Relaxed structures: Fm-3m Au(111) on Pm-3m Ti3AlC(111)

4 cells of Au(111) on 1 of Ti3AlC(111), with [1-10] along [10-1]; the film is strained by +1.2% and +1.2% in the plane and −1.7% along its normal. The learned potential PET-MAD placed the film on the substrate, for up to three pairs of terminations. DFT then relaxed up to 6 Å on each side of the interface, with the rest of the substrate held and the rest of the film rigid, and the same atoms of each slab alone.

The interface (Al5Au20C5Ti15), relaxed in r2SCAN+rVV10:
45
Lattice="5.8873 0 0 -2.9437 5.0986 0 0 0 35.84" pbc="T T F"
C 0.002 0 6.843
Ti 1.448 0.835 7.833
Ti 4.443 0.836 7.836
Ti 2.946 3.427 7.832
Al 0.004 3.4 7.985
C 2.944 1.7 9.056
Al 0.001 0.003 10.294
Ti 2.948 0.003 10.29
Ti -1.472 2.548 10.288
Ti 1.476 2.55 10.292
C 0 3.399 11.488
Ti 0 1.7 12.677
Al 2.944 1.7 12.677
Ti -1.472 4.249 12.677
Ti 1.472 4.249 12.677
C 0.001 0 13.878
Ti 1.473 0.85 15.081
Ti 4.413 0.851 15.08
Al 0 3.399 15.075
Ti 2.944 3.398 15.081
C 2.942 1.701 16.282
Ti -1.435 2.573 17.397
Ti 1.433 2.572 17.4
Ti -0.002 5.055 17.397
Al 5.884 0.002 17.479
Au 0.002 1.706 19.563
Au 2.945 1.699 19.596
Au -1.462 4.243 19.57
Au 1.468 4.244 19.563
Au 1.466 0.848 21.964
Au 4.42 0.847 21.963
Au 0 3.399 21.951
Au 2.942 3.404 21.964
Au 2.927 0.008 24.285
Au 5.871 0.008 24.285
Au 1.455 2.558 24.285
Au 4.399 2.558 24.285
Au -0.017 1.704 26.612
Au 2.927 1.704 26.612
Au -1.488 4.253 26.612
Au 1.455 4.253 26.612
Au 1.456 0.856 28.99
Au 4.4 0.856 28.99
Au -0.015 3.405 28.99
Au 2.928 3.405 28.99

The strained slab of Fm-3m Au(111) alone (Au20), relaxed in r2SCAN+rVV10:
20
Lattice="5.8873 0 0 -2.9437 5.0986 0 0 0 23.04" pbc="T T F"
Au -0.01 1.71 6.868
Au 2.932 1.711 6.867
Au -1.483 4.259 6.868
Au 1.459 4.261 6.868
Au 1.472 0.848 9.213
Au 4.415 0.849 9.213
Au -0.001 3.397 9.213
Au 2.942 3.398 9.213
Au 1.467 2.546 11.522
Au 4.41 2.546 11.522
Au -0.005 5.096 11.522
Au 2.938 5.096 11.522
Au -0.005 1.693 13.848
Au 2.939 1.693 13.848
Au -1.477 4.242 13.848
Au 1.467 4.242 13.848
Au 1.468 0.845 16.227
Au 4.412 0.845 16.227
Au -0.004 3.394 16.227
Au 2.94 3.394 16.227

The interface (Al5Au20C5Ti15), relaxed in r2SCAN+rVV10:
45
Lattice="5.8873 0 0 -2.9437 5.0986 0 0 0 34.56" pbc="T T F"
Al 2.949 1.703 6.608
Ti 0.002 1.733 6.768
Ti -1.44 4.237 6.771
Ti 1.448 4.236 6.764
C 0 0.001 7.882
Ti 1.475 0.854 9.09
Ti 4.415 0.854 9.094
Al 0.004 3.404 9.064
Ti 2.947 3.397 9.092
C 2.943 1.699 10.28
Al 0 0 11.464
Ti 2.944 0 11.464
Ti -1.472 2.549 11.464
Ti 1.472 2.549 11.464
C 0 3.399 12.667
Ti 0.001 1.697 13.866
Al 2.943 1.7 13.858
Ti 1.474 4.249 13.865
Ti -1.474 4.25 13.866
C 5.887 0 15.078
Al -0.004 3.401 16.229
Ti 1.445 0.837 16.271
Ti 4.434 0.838 16.267
Ti 2.94 3.427 16.27
C 2.943 1.699 17.376
Au -2.941 5.096 18.504
Au -1.373 2.601 18.551
Au 1.379 2.602 18.566
Au 0.004 4.986 18.553
Au 1.466 0.851 20.905
Au 4.411 0.851 20.897
Au -0.002 3.399 20.937
Au 2.939 3.402 20.905
Au -0.001 1.699 23.232
Au 2.943 1.699 23.232
Au -1.473 4.248 23.232
Au 1.471 4.248 23.232
Au -1.47 2.547 25.558
Au 1.474 2.547 25.558
Au -2.941 5.096 25.558
Au 0.002 5.096 25.558
Au 1.473 0.849 27.937
Au 4.417 0.849 27.937
Au 0.002 3.398 27.937
Au 2.945 3.398 27.937
